Relaxed structures from a DFT study of these cases:
- H2O adsorbed on a full inhibitor layer of acetylacetone (enol) (bound by Hacac + OH* → C5H7O2* + H2O; 2.8 per nm²) on wurtzite CoO(0001) with 5.7 bridging OH per nm² (a model of cobalt's native oxide)
- the reaction C5H7O2* + H2O → Hacac + OH* at a full inhibitor layer of acetylacetone (enol) (bound by Hacac + OH* → C5H7O2* + H2O; 2.8 per nm²) on wurtzite CoO(0001) with 5.7 bridging OH per nm² (a model of cobalt's native oxide)

They can include metastable forms and reference structures, such as a clean host or a free molecule. Learned potentials proposed many of the starting structures, and made any amorphous part.

A slab (C20Co48H42O61), relaxed in r2SCAN+rVV10 with the first 40 atoms held:
171
Lattice="12.7368 0 0 -6.3684 11.0304 0 0 0 27.5" pbc="T T F"
H 1.754 0.906 6
H 8.122 0.905 6.001
H 0.161 3.662 6
H 6.529 3.664 6.001
H -1.429 6.42 6.001
H 4.937 6.42 6
H -3.023 9.176 6.001
H 3.343 9.177 6.001
O 1.616 0.841 6.953
O 7.983 0.842 6.953
O 4.662 0.851 7.036
O 11.029 0.853 7.035
O 0.023 3.599 6.952
O 3.07 3.609 7.035
O 6.391 3.6 6.953
O 9.437 3.61 7.036
O -1.568 6.356 6.953
O 1.477 6.366 7.035
O 4.799 6.357 6.953
O 7.845 6.368 7.035
O -3.161 9.113 6.953
O -0.115 9.124 7.035
O 3.206 9.114 6.953
O 6.253 9.125 7.036
Co -0.131 1.685 7.573
Co 6.237 1.686 7.574
Co -1.722 4.443 7.574
Co 4.645 4.444 7.574
Co -3.314 7.199 7.574
Co 3.053 7.201 7.574
Co -4.906 9.958 7.574
Co 1.461 9.959 7.574
Co 3.227 1.888 7.74
Co 9.595 1.89 7.74
Co 1.635 4.645 7.739
Co 8.002 4.647 7.74
Co 0.044 7.403 7.741
Co 6.411 7.405 7.739
Co -1.549 10.16 7.74
Co 4.818 10.162 7.739
O -0.061 1.856 9.534
O -1.659 4.566 9.524
O 4.736 4.564 9.522
O -3.266 7.393 9.501
O 3.154 7.353 9.526
O 1.526 10.122 9.522
O -4.824 10.187 9.504
O 6.317 1.811 9.562
O 3.269 1.814 9.699
O 9.511 1.877 9.694
O 1.606 4.554 9.704
O 7.926 4.609 9.713
O 0.02 7.287 9.672
O 6.333 7.393 9.684
O -1.563 10.128 9.679
O 4.701 10.144 9.676
Co -1.676 6.428 10.085
Co -3.228 9.241 10.117
Co 7.91 0.907 10.243
Co 1.572 0.998 10.155
Co 6.297 3.645 10.234
Co -0.065 3.691 10.232
Co 4.723 6.39 10.168
Co 3.087 9.188 10.2
Co 6.339 9.274 10.244
Co 11.102 0.962 10.343
Co 1.628 6.406 10.345
Co 7.935 6.477 10.319
Co -0.002 9.151 10.297
Co 3.211 3.646 10.391
Co 9.531 3.704 10.409
Co 4.809 0.887 10.485
O -1.795 6.436 11.988
O -3.225 9.288 12.025
O 1.636 1.066 12.101
O 4.819 6.285 12.097
O 3.073 9.132 12.132
O 8.014 0.816 12.178
O 6.307 3.584 12.196
O -0.09 3.691 12.18
O -0.024 8.976 12.227
O 6.335 9.367 12.204
O 11.055 0.921 12.301
O 3.255 3.59 12.342
O 1.684 6.388 12.325
O 7.883 6.564 12.304
O 9.498 3.735 12.386
O 4.828 0.748 12.486
Co -4.763 10.24 12.618
Co -0.018 1.833 12.695
Co 6.218 7.483 12.711
Co 6.431 1.752 12.834
Co 7.862 4.659 12.798
Co -0.093 7.115 12.781
Co 3.308 7.338 12.771
Co -3.213 7.497 12.757
Co 1.6 4.502 12.881
Co -1.614 4.726 12.898
Co 1.5 10.014 12.896
Co 4.822 4.557 13.046
Co 4.631 10.104 12.952
Co 3.192 1.748 13.12
Co 9.454 1.812 13.12
Co -1.605 9.845 13.115
O 4.757 8.218 13.991
O -0.693 5.893 14.247
O -2.249 8.317 14.27
O 3.118 10.684 14.34
O -3.813 10.882 14.257
O 7.675 2.176 14.379
O 6.731 5.043 14.398
O 0.3 10.208 14.522
O 0.202 1.92 14.708
H 0.03 5.424 14.713
H -1.649 7.67 14.671
O 10.38 2.508 14.829
H 0.703 2.821 14.838
O 1.284 4.198 14.787
O 4.008 5.21 14.761
H -0.738 2.148 14.894
H 4.908 8.035 14.923
O 3.395 2.34 15.025
H 2.184 4.235 15.132
H 8.74 6.581 15.197
H 6.971 9.418 15.209
C 6.816 5.71 15.482
C -4.122 10.731 15.489
C 7.579 2.348 15.638
H -4.227 8.646 15.587
C 3.058 10.464 15.598
H 5.621 3.088 15.837
C 4.35 5.878 15.783
C -4.872 9.49 15.839
C 0.591 10.034 15.751
H 5.127 11.011 15.793
H 5.726 1.349 15.87
C 9.988 2.792 16.011
C 8.188 6.042 15.976
H 2.874 7.392 16.016
C 3.07 1.914 16.171
C 6.216 2.257 16.224
H 8.728 5.11 16.151
C 5.678 6.11 16.197
H -1.463 10.135 16.349
C 1.883 10.151 16.287
C 4.343 10.532 16.38
C 2.581 0.632 16.464
C 8.673 2.664 16.454
H -1.232 4.191 16.505
H 2.379 5.83 16.628
C 3.229 6.511 16.565
H -0.696 8.579 16.607
H 4.675 9.524 16.648
C -0.536 9.66 16.669
H 8.177 6.636 16.888
H -5.16 9.449 16.889
C -1.695 3.306 16.952
H -0.899 2.564 17.069
H 3.914 3.637 17.147
H 5.829 6.661 17.116
H 10.565 0.05 17.313
H 6.22 2.284 17.312
C 3.128 2.903 17.309
H 2.172 3.436 17.34
H 1.979 9.995 17.354
H 2.303 0.419 17.487
H 8.472 2.857 17.499
H 3.539 6.825 17.561
H -0.317 9.915 17.706
H 10.635 3.558 17.93
H 3.269 2.409 18.27

A slab (C20Co48H42O61), relaxed in r2SCAN+rVV10 with the first 40 atoms held:
171
Lattice="12.7368 0 0 -6.3684 11.0304 0 0 0 27.5" pbc="T T F"
H 1.754 0.906 6
H 8.122 0.905 6.001
H 0.161 3.662 6
H 6.529 3.664 6.001
H -1.429 6.42 6.001
H 4.937 6.42 6
H -3.023 9.176 6.001
H 3.343 9.177 6.001
O 1.616 0.841 6.953
O 7.983 0.842 6.953
O 4.662 0.851 7.036
O 11.029 0.853 7.035
O 0.023 3.599 6.952
O 3.07 3.609 7.035
O 6.391 3.6 6.953
O 9.437 3.61 7.036
O -1.568 6.356 6.953
O 1.477 6.366 7.035
O 4.799 6.357 6.953
O 7.845 6.368 7.035
O -3.161 9.113 6.953
O -0.115 9.124 7.035
O 3.206 9.114 6.953
O 6.253 9.125 7.036
Co -0.131 1.685 7.573
Co 6.237 1.686 7.574
Co -1.722 4.443 7.574
Co 4.645 4.444 7.574
Co -3.314 7.199 7.574
Co 3.053 7.201 7.574
Co -4.906 9.958 7.574
Co 1.461 9.959 7.574
Co 3.227 1.888 7.74
Co 9.595 1.89 7.74
Co 1.635 4.645 7.739
Co 8.002 4.647 7.74
Co 0.044 7.403 7.741
Co 6.411 7.405 7.739
Co -1.549 10.16 7.74
Co 4.818 10.162 7.739
O -0.058 1.855 9.535
O -1.658 4.566 9.524
O 4.735 4.565 9.521
O -3.265 7.394 9.501
O 3.155 7.355 9.526
O 1.526 10.121 9.521
O -4.824 10.186 9.505
O 6.317 1.811 9.561
O 3.268 1.812 9.7
O 9.512 1.878 9.693
O 1.604 4.554 9.704
O 7.925 4.611 9.712
O 0.021 7.288 9.672
O 6.333 7.395 9.684
O -1.563 10.127 9.68
O 4.705 10.145 9.677
Co -1.674 6.428 10.085
Co -3.228 9.241 10.119
Co 7.911 0.907 10.239
Co 1.572 0.996 10.161
Co 6.296 3.646 10.232
Co -0.066 3.69 10.234
Co 4.723 6.391 10.166
Co 3.089 9.191 10.198
Co 11.103 0.965 10.344
Co 1.628 6.406 10.343
Co 7.936 6.479 10.318
Co -0.002 9.151 10.299
Co 6.341 9.275 10.251
Co 3.211 3.645 10.388
Co 9.53 3.706 10.406
Co 4.809 0.887 10.483
O -1.79 6.433 11.987
O -3.224 9.286 12.028
O 1.636 1.061 12.108
O 4.819 6.279 12.094
O 3.077 9.134 12.132
O 8.017 0.815 12.174
O 6.306 3.579 12.194
O -0.093 3.688 12.182
O -0.017 8.975 12.23
O 6.334 9.366 12.212
O 11.054 0.926 12.303
O 3.253 3.588 12.338
O 1.688 6.385 12.323
O 7.885 6.567 12.303
O 9.492 3.74 12.38
O 4.83 0.746 12.484
Co -4.761 10.235 12.63
Co -0.017 1.831 12.701
Co 6.216 7.478 12.709
Co 6.434 1.749 12.832
Co 7.857 4.661 12.792
Co -0.088 7.112 12.781
Co 3.31 7.337 12.766
Co -3.208 7.494 12.756
Co 1.596 4.498 12.877
Co -1.618 4.725 12.902
Co 1.507 10.018 12.892
Co 4.821 4.55 13.046
Co 4.628 10.109 12.952
Co 3.195 1.748 13.12
Co 9.453 1.814 13.12
Co -1.6 9.845 13.111
O 4.756 8.205 13.989
O -0.69 5.892 14.25
O -2.231 8.31 14.265
O -3.798 10.879 14.265
O 7.682 2.171 14.374
O 6.713 5.047 14.386
O 3.142 10.696 14.358
O 0.315 10.221 14.522
O 0.201 1.908 14.716
H 0.035 5.418 14.709
H -1.632 7.659 14.662
O 10.385 2.568 14.807
H 0.7 2.81 14.841
O 1.281 4.191 14.782
O 3.995 5.199 14.76
H -0.737 2.14 14.899
H 4.884 7.998 14.92
O 3.401 2.35 15.021
H 2.182 4.235 15.123
H 8.693 6.638 15.18
H 7.184 9.223 15.181
C 6.798 5.716 15.471
C -4.079 10.726 15.504
C 7.589 2.361 15.631
C 3.077 10.434 15.61
C 0.602 10.032 15.749
H 5.63 3.093 15.831
C 4.334 5.868 15.781
H -3.998 8.663 15.776
H 5.155 9.995 15.817
H 5.739 1.353 15.87
C -4.747 9.449 15.889
C 9.987 2.875 15.982
C 8.169 6.063 15.952
H 2.881 7.401 16.046
H 8.732 5.139 16.091
C 3.081 1.927 16.169
C 6.227 2.264 16.22
C 5.662 6.107 16.191
H -1.453 10.148 16.344
C 1.896 10.12 16.288
C 8.679 2.709 16.436
H -1.333 4.384 16.428
C 4.364 10.491 16.381
H 11.041 0.503 16.486
C 2.608 0.642 16.469
H 2.349 5.827 16.595
C 3.212 6.494 16.567
H -0.698 8.585 16.6
C -0.53 9.665 16.664
C -1.715 3.47 16.896
H 8.159 6.63 16.882
H -5.136 9.462 16.907
H -0.86 2.797 17
H 5.814 6.663 17.108
H 3.933 3.644 17.151
H 6.233 2.296 17.309
C 3.134 2.921 17.303
H 2.186 3.468 17.316
H 1.986 9.934 17.351
H 4.278 10.049 17.373
H 2.346 0.426 17.496
H 8.478 2.92 17.478
H 3.514 6.768 17.578
H -0.311 9.916 17.702
H -2.118 3.701 17.881
H 3.254 2.43 18.269

A slab (C20Co48H40O60), relaxed in r2SCAN+rVV10 with the first 40 atoms held:
168
Lattice="12.7368 0 0 -6.3684 11.0304 0 0 0 27.5" pbc="T T F"
H 1.754 0.906 6
H 8.122 0.905 6.001
H 0.161 3.662 6
H 6.529 3.664 6.001
H -1.429 6.42 6.001
H 4.937 6.42 6
H -3.023 9.176 6.001
H 3.343 9.177 6.001
O 1.616 0.841 6.953
O 7.983 0.842 6.953
O 4.662 0.851 7.036
O 11.029 0.853 7.035
O 0.023 3.599 6.952
O 3.07 3.609 7.035
O 6.391 3.6 6.953
O 9.437 3.61 7.036
O -1.568 6.356 6.953
O 1.477 6.366 7.035
O 4.799 6.357 6.953
O 7.845 6.368 7.035
O -3.161 9.113 6.953
O -0.115 9.124 7.035
O 3.206 9.114 6.953
O 6.253 9.125 7.036
Co -0.131 1.685 7.573
Co 6.237 1.686 7.574
Co -1.722 4.443 7.574
Co 4.645 4.444 7.574
Co -3.314 7.199 7.574
Co 3.053 7.201 7.574
Co -4.906 9.958 7.574
Co 1.461 9.959 7.574
Co 3.227 1.888 7.74
Co 9.595 1.89 7.74
Co 1.635 4.645 7.739
Co 8.002 4.647 7.74
Co 0.044 7.403 7.741
Co 6.411 7.405 7.739
Co -1.549 10.16 7.74
Co 4.818 10.162 7.739
O -0.044 1.859 9.525
O -1.683 4.6 9.51
O 4.741 4.559 9.516
O 3.148 7.348 9.53
O -3.272 7.404 9.507
O 1.534 10.108 9.52
O -4.821 10.202 9.514
O 6.32 1.8 9.557
O 3.247 1.776 9.707
O 9.549 1.871 9.702
O 1.612 4.552 9.69
O 7.906 4.622 9.706
O 0.028 7.279 9.679
O 6.336 7.396 9.684
O -1.556 10.112 9.684
O 4.707 10.155 9.681
Co -1.681 6.448 10.107
Co -3.233 9.249 10.134
Co 7.929 0.904 10.207
Co 1.545 0.998 10.241
Co 6.297 3.633 10.228
Co -0.082 3.703 10.171
Co 4.725 6.388 10.154
Co 3.101 9.185 10.202
Co 6.346 9.278 10.242
Co 3.211 3.625 10.348
Co 7.935 6.483 10.331
Co 0.007 9.141 10.305
Co 11.15 0.968 10.375
Co 9.517 3.716 10.377
Co 1.63 6.391 10.359
Co 4.81 0.875 10.479
O -1.79 6.487 12.015
O 8.05 0.807 12.139
O -0.183 3.768 12.08
O 4.82 6.263 12.076
O 3.104 9.118 12.137
O -3.23 9.319 12.051
O 1.524 1.105 12.195
O 6.305 3.543 12.185
O 0.005 8.962 12.243
O 6.339 9.347 12.206
O 11.193 0.937 12.337
O 3.252 3.55 12.291
O 9.441 3.781 12.341
O 7.885 6.571 12.325
O 1.701 6.321 12.35
O 4.86 0.75 12.485
Co -4.784 10.26 12.629
Co 6.201 7.466 12.709
Co 1.563 4.412 12.83
Co 7.806 4.669 12.8
Co -0.059 7.094 12.777
Co 3.317 7.311 12.774
Co -3.223 7.523 12.784
Co 6.49 1.732 12.85
Co -1.672 4.744 12.881
Co 1.534 10.012 12.88
Co 9.521 1.821 13.002
Co -0.041 2.029 12.993
Co 4.799 4.511 13.012
Co 4.659 10.112 12.955
Co 3.194 1.729 13.085
Co -1.579 9.852 13.108
O 4.755 8.195 14.003
O -0.649 5.837 14.243
O 7.897 2.245 14.332
O 0.976 3.222 14.295
O 6.502 5.053 14.339
O -2.228 8.329 14.293
O 3.149 10.687 14.334
O -3.84 10.89 14.286
O 10.745 2.575 14.479
O 0.318 10.322 14.485
O 3.712 5.214 14.569
H 0.013 5.313 14.712
H -1.626 7.674 14.675
H 1.701 2.916 14.846
H 4.88 7.932 14.92
O 3.646 2.258 15.012
H 7.028 9.348 15.247
H 8.42 6.545 15.31
C 6.495 5.662 15.464
C -4.154 10.785 15.518
C 7.991 2.421 15.593
C 3.07 10.482 15.591
C 10.481 2.745 15.711
C 4.002 5.782 15.658
C 0.581 10.188 15.726
H 11.49 0.01 15.823
H 5.884 2.137 15.752
H -4.155 8.715 15.779
C -4.866 9.534 15.922
H 2.474 7.225 15.982
C 5.315 6.002 16.139
C 7.831 5.991 16.05
C 3.264 1.897 16.167
H 8.38 5.064 16.242
C 9.195 2.66 16.267
H -1.137 9.087 16.331
C 1.872 10.234 16.274
H -0.263 2.407 16.406
C 6.726 2.392 16.393
H -0.765 4.082 16.407
H 2.019 5.584 16.415
C 4.354 10.494 16.375
C 2.55 0.724 16.461
C 2.838 6.306 16.455
H 4.71 9.469 16.522
H -1.296 10.81 16.506
C -1.106 3.066 16.623
C -0.592 9.984 16.635
H 6.542 3.377 16.832
H 4.251 3.607 17.015
H 7.759 6.572 16.969
H -5.214 9.557 16.954
H 5.418 6.482 17.104
H 6.805 1.679 17.216
C 3.558 2.827 17.319
H 9.119 2.786 17.34
H 1.949 10.101 17.346
H 4.216 10.944 17.359
H 2.267 0.553 17.492
H 3.097 6.528 17.491
H 2.625 3.296 17.645
H -1.387 3 17.673
H -0.302 9.91 17.682
H 3.961 2.281 18.174

A slab (C15Co48H34O59), relaxed in r2SCAN+rVV10 with the first 40 atoms held:
156
Lattice="12.7368 0 0 -6.3684 11.0304 0 0 0 27.5" pbc="T T F"
H 1.754 0.906 6
H 8.122 0.905 6.001
H 0.161 3.662 6
H 6.529 3.664 6.001
H -1.429 6.42 6.001
H 4.937 6.42 6
H -3.023 9.176 6.001
H 3.343 9.177 6.001
O 1.616 0.841 6.953
O 7.983 0.842 6.953
O 4.662 0.851 7.036
O 11.029 0.853 7.035
O 0.023 3.599 6.952
O 3.07 3.609 7.035
O 6.391 3.6 6.953
O 9.437 3.61 7.036
O -1.568 6.356 6.953
O 1.477 6.366 7.035
O 4.799 6.357 6.953
O 7.845 6.368 7.035
O -3.161 9.113 6.953
O -0.115 9.124 7.035
O 3.206 9.114 6.953
O 6.253 9.125 7.036
Co -0.131 1.685 7.573
Co 6.237 1.686 7.574
Co -1.722 4.443 7.574
Co 4.645 4.444 7.574
Co -3.314 7.199 7.574
Co 3.053 7.201 7.574
Co -4.906 9.958 7.574
Co 1.461 9.959 7.574
Co 3.227 1.888 7.74
Co 9.595 1.89 7.74
Co 1.635 4.645 7.739
Co 8.002 4.647 7.74
Co 0.044 7.403 7.741
Co 6.411 7.405 7.739
Co -1.549 10.16 7.74
Co 4.818 10.162 7.739
O -0.058 1.858 9.526
O -1.698 4.621 9.515
O 4.733 4.588 9.529
O 3.138 7.318 9.525
O -3.273 7.378 9.514
O 1.546 10.095 9.523
O -4.8 10.237 9.492
O 6.346 1.793 9.565
O 3.249 1.814 9.709
O 9.532 1.856 9.721
O 1.592 4.542 9.685
O 7.906 4.612 9.706
O 0.019 7.3 9.674
O 6.328 7.351 9.684
O -1.588 10.126 9.678
O 4.737 10.143 9.669
Co -3.252 9.231 10.107
Co 1.55 1.022 10.228
Co 6.285 3.642 10.216
Co -0.101 3.708 10.167
Co 4.7 6.404 10.245
Co -1.667 6.463 10.156
Co 3.127 9.15 10.156
Co 6.388 9.245 10.158
Co 7.926 0.869 10.254
Co -0.015 9.155 10.293
Co 11.147 0.952 10.358
Co 3.204 3.66 10.37
Co 9.516 3.715 10.377
Co 1.605 6.389 10.366
Co 7.934 6.468 10.354
Co 4.806 0.895 10.451
O -3.308 9.282 12.021
O -0.251 3.734 12.076
O -1.706 6.56 12.063
O 3.21 9.106 12.073
O 6.45 9.302 12.104
O 8.05 0.698 12.221
O 1.529 1.143 12.175
O 6.269 3.535 12.167
O 4.754 6.375 12.173
O -0.071 9.091 12.223
O 11.181 0.873 12.343
O 3.228 3.619 12.325
O 1.658 6.283 12.309
O 9.452 3.774 12.356
O 7.9 6.538 12.354
O 4.823 0.784 12.469
Co -4.78 10.308 12.647
Co 6.482 1.716 12.807
Co 1.489 4.412 12.823
Co 7.795 4.631 12.816
Co -3.202 7.508 12.804
Co 6.227 7.478 12.751
Co 1.61 9.875 12.792
Co 4.758 10.014 12.756
Co 9.543 1.828 12.927
Co -1.666 4.807 12.874
Co -0.057 2.006 12.983
Co 4.791 4.575 13.024
Co 0.018 7.202 12.991
Co -1.671 9.906 12.956
Co 3.174 1.799 13.096
Co 3.194 7.316 13.076
O 1.637 8.325 14.12
O 4.872 8.396 14.06
O 7.815 2.208 14.294
O 0.895 3.21 14.303
O 6.467 5.017 14.319
O -0.688 5.813 14.308
O -2.238 8.482 14.258
O -3.89 10.989 14.288
O 10.613 2.341 14.541
O 3.702 5.477 14.583
H -0.083 5.238 14.795
H -1.642 7.938 14.787
H 1.615 2.899 14.86
O 3.591 2.373 15.011
H 5.013 8.358 15.009
H 1.572 8.388 15.075
H 8.513 6.29 15.378
H 6.931 9.587 15.428
C 6.528 5.541 15.488
C -4.084 10.82 15.537
C 7.879 1.994 15.556
H -4.274 8.726 15.579
C 4.065 5.901 15.718
H 6.167 0.765 15.823
C 10.352 2.261 15.778
C -4.837 9.592 15.94
H 5.868 2.481 15.952
H 8.377 4.716 16.143
C 7.899 5.698 16.067
C 6.577 1.698 16.225
C 3.3 1.955 16.176
C 5.394 5.944 16.195
C 9.061 2.049 16.299
H 2.008 6.131 16.259
H -0.635 3.262 16.433
C 2.716 0.716 16.486
H -0.548 1.524 16.563
C 2.986 6.455 16.614
H 3.02 7.549 16.585
C -1.215 2.38 16.711
H 7.891 6.176 17.045
H -4.987 9.522 17.016
H 4.381 3.557 17.12
H 5.546 6.337 17.192
H 6.659 1.62 17.307
C 3.517 2.923 17.31
H 8.974 1.918 17.369
H 2.641 3.579 17.366
H 2.514 0.504 17.526
H 3.133 6.155 17.653
H 11.22 2.43 17.756
H 3.619 2.417 18.27

A slab (C15Co48H34O59), relaxed in r2SCAN+rVV10 with the first 40 atoms held:
156
Lattice="12.7368 0 0 -6.3684 11.0304 0 0 0 27.5" pbc="T T F"
H 1.754 0.906 6
H 8.122 0.905 6.001
H 0.161 3.662 6
H 6.529 3.664 6.001
H -1.429 6.42 6.001
H 4.937 6.42 6
H -3.023 9.176 6.001
H 3.343 9.178 6.001
O 1.616 0.842 6.953
O 7.983 0.842 6.953
O 4.662 0.851 7.036
O 11.029 0.853 7.035
O 0.023 3.598 6.952
O 3.07 3.609 7.035
O 6.391 3.6 6.953
O 9.437 3.61 7.036
O -1.568 6.356 6.953
O 1.477 6.366 7.036
O 4.799 6.357 6.953
O 7.845 6.368 7.035
O -3.161 9.113 6.953
O -0.115 9.124 7.035
O 3.206 9.114 6.953
O 6.253 9.126 7.036
Co -0.131 1.685 7.573
Co 6.238 1.686 7.574
Co -1.722 4.443 7.574
Co 4.645 4.444 7.574
Co -3.314 7.199 7.574
Co 3.053 7.201 7.574
Co -4.906 9.958 7.574
Co 1.46 9.959 7.574
Co 3.228 1.888 7.74
Co 9.595 1.89 7.74
Co 1.635 4.645 7.739
Co 8.002 4.647 7.74
Co 0.044 7.403 7.741
Co 6.411 7.405 7.739
Co -1.55 10.16 7.74
Co 4.818 10.162 7.739
O -0.042 1.859 9.522
O -1.703 4.601 9.513
O 4.73 4.611 9.537
O 3.137 7.317 9.529
O -3.31 7.39 9.508
O 1.545 10.082 9.529
O -4.777 10.249 9.484
O 6.352 1.795 9.564
O 3.262 1.811 9.71
O 9.526 1.85 9.717
O 1.592 4.527 9.682
O 7.901 4.622 9.707
O -0.011 7.304 9.68
O 6.302 7.345 9.683
O -1.542 10.114 9.689
O 4.766 10.156 9.656
Co -1.712 6.453 10.108
Co -3.232 9.242 10.093
Co 3.154 9.168 10.124
Co 6.409 9.242 10.142
Co 1.561 1.024 10.243
Co 6.281 3.647 10.213
Co -0.103 3.699 10.172
Co 7.926 0.861 10.257
Co 11.157 0.962 10.348
Co 1.591 6.379 10.314
Co 4.695 6.413 10.294
Co 0.012 9.147 10.35
Co 3.212 3.656 10.368
Co 9.5 3.705 10.376
Co 7.906 6.476 10.372
Co 4.82 0.892 10.453
O -1.835 6.494 12.016
O 3.324 9.164 12.028
O -3.252 9.291 12.005
O -0.254 3.737 12.079
O 6.534 9.314 12.058
O 8.036 0.667 12.22
O 1.539 1.158 12.189
O 6.243 3.532 12.161
O 11.187 0.898 12.317
O 3.226 3.617 12.318
O 1.583 6.279 12.274
O 4.718 6.433 12.251
O 0.018 9.015 12.313
O 9.398 3.749 12.35
O 7.842 6.544 12.367
O 4.841 0.762 12.47
Co -4.724 10.318 12.646
Co 6.489 1.715 12.806
Co 1.492 4.397 12.826
Co 7.751 4.638 12.821
Co -0.112 7.099 12.812
Co -3.265 7.519 12.8
Co 6.201 7.546 12.85
Co 1.71 9.855 12.842
Co 4.861 10.051 12.798
Co 9.534 1.802 12.931
Co -1.721 4.745 12.861
Co 3.105 7.371 12.883
Co -0.059 2.007 12.999
Co 4.769 4.581 13.046
Co -1.627 9.879 12.956
Co 3.194 1.79 13.106
O -0.718 5.818 14.248
O -2.215 8.437 14.229
O 5.307 8.735 14.208
O 7.837 2.203 14.284
O 0.899 3.224 14.313
O 6.411 4.996 14.33
O 2.212 8.53 14.271
O -3.851 10.982 14.297
O 10.645 2.321 14.522
O 3.613 5.381 14.578
H -0.087 5.263 14.725
H -1.635 7.854 14.733
H 1.517 8.165 14.827
H 4.605 8.444 14.8
H 1.627 2.92 14.863
O 3.6 2.388 15.006
H 8.399 6.402 15.324
C 6.442 5.595 15.47
H 7.065 9.452 15.462
C 7.898 2.124 15.561
C -4.022 10.805 15.551
C 3.964 5.857 15.694
H -4.082 8.719 15.659
C 10.382 2.323 15.764
H 5.896 2.692 15.887
H 6.168 0.968 15.986
C 7.803 5.828 16.044
C -4.711 9.555 15.979
C 3.33 1.962 16.175
H 8.313 4.869 16.177
C 5.296 5.988 16.152
C 6.593 1.94 16.26
C 9.084 2.21 16.295
H 1.908 5.97 16.268
H -0.553 3.263 16.368
C 2.774 0.715 16.49
H -0.564 1.531 16.586
C 2.87 6.357 16.603
H 2.84 7.45 16.561
C -1.181 2.43 16.69
H 7.774 6.364 16.991
H 4.349 3.623 17.093
H 5.435 6.453 17.119
H -4.863 9.515 17.057
H 6.676 2.003 17.343
C 3.54 2.929 17.312
H 8.995 2.168 17.372
H 2.625 3.518 17.429
H 2.594 0.498 17.534
H 3.051 6.071 17.639
H 11.259 2.546 17.731
H 3.727 2.415 18.255
